Relaxed structures from a DFT study of interstitial Cl in amorphous Ga-Zn oxide (Ga:Zn = 1:2)

They can include metastable forms and reference structures, such as a clean host or a free molecule. Learned potentials proposed many of the starting structures, and made any amorphous part.

A periodic cell (ClGa24O84Zn48, charge -1), relaxed in r2SCAN:
157
Lattice="12.6149 0 0 0 12.6149 0 0 0 12.6149" pbc="T T T"
Zn 5.989 1.31 0.217
Ga 1.254 7.227 0.161
Zn 4.085 5.8 0.262
O 11.418 0.496 0.48
O 4.545 12.581 0.628
Zn 12.054 2.376 0.833
O 1.037 3.436 0.907
Zn 6.634 4.022 0.943
O 1.47 12.535 0.891
O 8.598 4.43 1.031
Zn 10.573 6.819 1.016
O 12.352 7.621 1.082
O 9.199 8.136 1.142
O 3.985 9.583 1.08
O 8.591 0.792 1.205
O 2.541 6.687 1.349
O 5.525 5.437 1.382
Ga 8.19 11.591 1.568
Ga 3.06 0.153 1.706
Zn 5.215 10.786 1.668
Zn 12.491 12.56 1.944
O 6.32 2.298 2.111
Zn 3.361 8.353 2.351
O 6.578 11.734 2.44
O 3.229 1.895 2.469
Ga 1.628 2.844 2.56
O 0.016 1.91 2.73
Cl 6.382 8.503 2.706
O 9.242 10.67 2.745
Zn 8.745 5.118 2.817
Ga 0.045 8.273 2.763
Ga 9.347 8.778 2.843
Zn 8.15 1.923 2.899
O 10.294 6.26 3.009
O 1.624 9.098 2.979
Zn 5.217 5.662 3.213
Zn 2.117 6.041 3.194
O 2.999 11.674 3.154
Ga 4.912 2.241 3.296
O 11.155 9.017 3.408
O 1.686 4.268 3.709
O 3.77 6.939 3.692
O 12.449 11.872 3.72
Zn 10.799 10.904 3.85
O 7.135 5.69 3.873
Zn 1.47 10.728 3.945
O 8.929 3.493 4.018
O 0.408 6.844 3.995
O 4.696 3.901 4.069
O 8.499 0.673 4.298
Zn 6.937 12.19 4.262
O 5.24 0.787 4.497
Zn 12.353 1.049 4.476
Ga 11.335 6.163 4.503
O 8.702 8.366 4.583
Ga 7.154 7.353 4.719
Zn 3.867 11.993 4.8
O 11.606 4.363 5.031
Ga 0.802 3.924 5.287
Zn 3.773 8.057 5.262
O 1.077 2.109 5.353
Ga 10.176 3.19 5.355
O 3.79 10.053 5.43
Zn 7.671 4.505 5.455
Zn 0.642 7.95 5.703
O 5.723 7.997 5.719
O 10.967 1.557 5.769
O 0.7 9.916 5.785
O 10.334 11.015 5.788
O 7.192 11.052 5.821
Zn 9.432 0.212 5.875
Ga 4.75 3.891 5.904
Zn 8.715 9.825 5.902
O 11.278 7.143 6.094
Zn 5.631 9.929 6.06
O 6.446 3.14 6.188
O 2.695 12.407 6.291
Zn 5.337 1.301 6.374
O 7.614 6.296 6.392
O 2.337 7.431 6.443
O 3.77 2.493 6.516
Ga 2.251 1.504 6.66
O 4.454 5.478 6.72
O 9.194 3.751 6.841
O 1.355 4.694 6.822
Zn 2.389 10.553 6.825
Ga 11.869 10.566 6.777
Zn 9.221 7.104 7.036
Ga 2.72 5.859 7.269
Zn 5.881 6.724 7.283
Zn 7.812 2.435 7.43
Zn 12.022 1.423 7.52
O 8.486 0.547 7.569
O 12.588 12.082 7.591
O 8.688 8.905 7.675
O 5.599 0.345 7.929
Zn 7.053 11.679 7.852
Zn 11.67 7.319 8.013
O 5.754 10.157 7.981
O 1.23 1.985 8.118
O 11.407 9.371 8.121
O 2.669 9.641 8.475
Zn 10.038 4.283 8.609
O 10.018 6.33 8.619
Zn 1.093 3.967 8.731
O 10.616 2.039 8.757
O 5.383 7.747 8.844
Ga 4.422 9.388 8.93
Zn 7.109 8.926 9.001
Ga 9.686 9.883 9.033
O 2.646 5.394 9.074
O 10.369 11.634 9.089
Ga 9.478 0.657 9.156
O 7.089 2.377 9.196
O 11.852 4.312 9.367
O 7.95 10.7 9.445
Ga 12.16 11.861 9.391
Ga 5.564 1.342 9.458
O 0.181 7.263 9.548
O 4.043 2.313 9.636
Zn 2.274 1.502 9.837
O 5.89 4.992 9.905
Zn 4.111 4.222 10.057
Zn 2.195 6.89 10.245
Zn 2.163 10.37 10.216
Zn 11.836 2.555 10.336
Zn 9.286 6.898 10.324
Zn 12.121 8.896 10.328
O 12.405 0.704 10.43
Ga 7.086 3.725 10.423
O 8.803 4.423 10.396
O 1.231 3.012 10.603
Zn 12.009 5.779 10.586
Zn 5.883 6.804 10.557
O 10.123 8.855 10.572
O 0.263 10.635 10.553
O 2.523 12.352 10.62
O 7.588 7.801 10.71
O 4.235 10.08 10.663
O 5.931 0.248 10.943
O 8.936 0.632 10.91
Zn 7.571 11.775 11.015
O 4.13 7.013 11.345
Zn 4.262 11.944 11.363
O 1.804 8.447 11.493
O 1.036 5.73 11.686
Zn 0.848 12.47 11.758
O 3.583 4.185 11.948
O 10.484 5.972 11.857
O 6.683 2.905 12.01
Ga 1.807 4.041 11.983
Zn 3.81 8.759 12.032
O 10.625 2.826 12.132
Ga 9.542 4.365 12.093
Zn 8.592 8.96 12.092
Ga 9.798 1.071 12.446
O 7.938 10.723 12.581

A periodic cell (ClGa24O84Zn48, charge -1), relaxed in HSE06:
157
Lattice="12.6149 0 0 0 12.6149 0 0 0 12.6149" pbc="T T T"
Zn 6.028 1.308 0.231
Zn 4.066 5.821 0.244
Ga 1.193 7.123 0.216
O 11.377 0.508 0.513
O 4.559 12.569 0.632
Zn 12.03 2.38 0.848
O 1.049 3.392 0.894
Zn 6.63 4.035 0.94
O 1.487 12.55 0.861
O 8.596 4.453 1.035
Zn 10.522 6.784 1.05
O 12.309 7.534 1.137
O 3.994 9.541 1.06
O 8.547 0.791 1.179
O 9.176 8.126 1.168
O 5.51 5.448 1.359
O 2.517 6.641 1.368
Zn 5.221 10.746 1.649
Ga 8.181 11.592 1.569
Ga 3.069 0.157 1.691
Zn 12.512 12.564 1.915
O 6.315 2.305 2.119
Zn 3.329 8.334 2.33
O 6.574 11.692 2.447
O 3.234 1.888 2.469
Ga 1.632 2.833 2.551
O 0.022 1.908 2.726
Cl 6.377 8.48 2.721
O 9.25 10.671 2.721
Zn 8.739 5.103 2.84
Ga 0.014 8.245 2.781
Zn 8.139 1.915 2.905
Ga 9.327 8.789 2.855
O 1.587 9.086 2.935
O 10.285 6.236 3.051
O 2.97 11.68 3.134
Zn 5.222 5.669 3.193
Zn 2.114 6.03 3.225
Ga 4.911 2.241 3.301
O 11.136 9.008 3.414
O 1.676 4.248 3.704
O 3.765 6.941 3.688
O 12.434 11.873 3.688
Zn 10.794 10.896 3.845
O 7.126 5.689 3.889
Zn 1.439 10.72 3.886
O 8.925 3.483 4.037
O 0.403 6.839 4.019
O 4.699 3.901 4.067
O 8.5 0.652 4.281
Zn 6.939 12.172 4.263
O 5.244 0.785 4.495
Zn 12.334 1.046 4.456
Ga 11.335 6.158 4.533
O 8.687 8.379 4.59
Ga 7.159 7.346 4.735
Zn 3.863 11.993 4.762
O 11.606 4.357 5.044
O 1.058 2.096 5.35
Ga 0.797 3.909 5.28
Zn 3.792 8.048 5.26
Ga 10.176 3.195 5.369
O 3.836 10.053 5.387
Zn 7.669 4.5 5.467
Zn 0.638 7.943 5.722
O 5.731 7.982 5.739
O 10.957 1.558 5.757
O 0.698 9.917 5.763
O 7.207 11.043 5.831
O 10.344 11.023 5.78
Zn 9.425 0.214 5.871
Ga 4.751 3.89 5.898
Zn 8.737 9.82 5.931
O 11.287 7.13 6.121
Zn 5.652 9.913 6.081
O 6.439 3.14 6.195
O 2.726 12.416 6.28
Zn 5.315 1.3 6.379
O 7.625 6.292 6.402
O 2.346 7.423 6.436
O 3.759 2.494 6.486
Ga 2.249 1.501 6.635
O 4.453 5.463 6.735
Zn 2.41 10.541 6.734
O 1.365 4.687 6.8
Ga 11.878 10.578 6.764
O 9.2 3.754 6.852
Zn 9.23 7.092 7.056
Ga 2.718 5.853 7.264
Zn 5.884 6.705 7.295
Zn 7.812 2.439 7.439
Zn 12.027 1.419 7.504
O 8.497 0.556 7.574
O 12.591 12.085 7.589
O 8.721 8.897 7.701
O 5.627 0.36 7.937
Zn 7.071 11.68 7.856
O 5.777 10.158 8
O 1.241 1.988 8.095
Zn 11.646 7.383 8.063
O 11.42 9.394 8.097
O 2.721 9.655 8.39
Zn 10.026 4.302 8.628
O 10.632 2.018 8.748
Zn 1.079 3.976 8.712
O 10.019 6.346 8.654
O 5.412 7.757 8.853
Ga 4.444 9.375 8.925
Zn 7.144 8.937 9.016
O 2.633 5.389 9.063
Ga 9.741 9.866 9.061
O 10.378 11.629 9.091
Ga 9.495 0.649 9.152
O 7.09 2.411 9.2
O 11.846 4.299 9.363
O 7.989 10.698 9.449
Ga 12.153 11.864 9.386
Ga 5.592 1.355 9.462
O 4.092 2.355 9.605
O 0.185 7.251 9.568
Zn 2.329 1.573 9.788
Zn 4.121 4.256 10.049
O 5.899 5.034 9.956
Zn 2.223 10.599 9.977
Zn 11.838 2.541 10.325
Zn 2.15 6.854 10.281
Ga 7.082 3.745 10.434
O 8.805 4.407 10.403
Zn 9.314 6.942 10.361
O 12.377 0.687 10.453
Zn 12.273 8.874 10.509
O 0.359 10.664 10.499
O 1.23 3 10.586
Zn 11.988 5.765 10.58
Zn 5.855 6.851 10.591
O 10.205 8.866 10.604
O 4.163 10.101 10.633
O 2.578 12.445 10.589
O 7.599 7.825 10.735
O 5.951 0.256 10.941
O 8.949 0.634 10.9
Zn 7.597 11.775 11.009
O 4.058 7.062 11.332
Zn 4.292 11.953 11.37
O 1.634 8.388 11.573
O 0.997 5.668 11.702
Zn 0.899 12.481 11.719
O 3.569 4.204 11.931
O 10.468 5.967 11.866
O 6.681 2.916 12.011
Ga 1.805 4.004 11.975
Zn 3.608 8.815 11.994
O 10.61 2.83 12.144
Ga 9.532 4.363 12.096
Zn 8.585 8.965 12.123
Ga 9.784 1.077 12.446
O 7.928 10.728 12.585
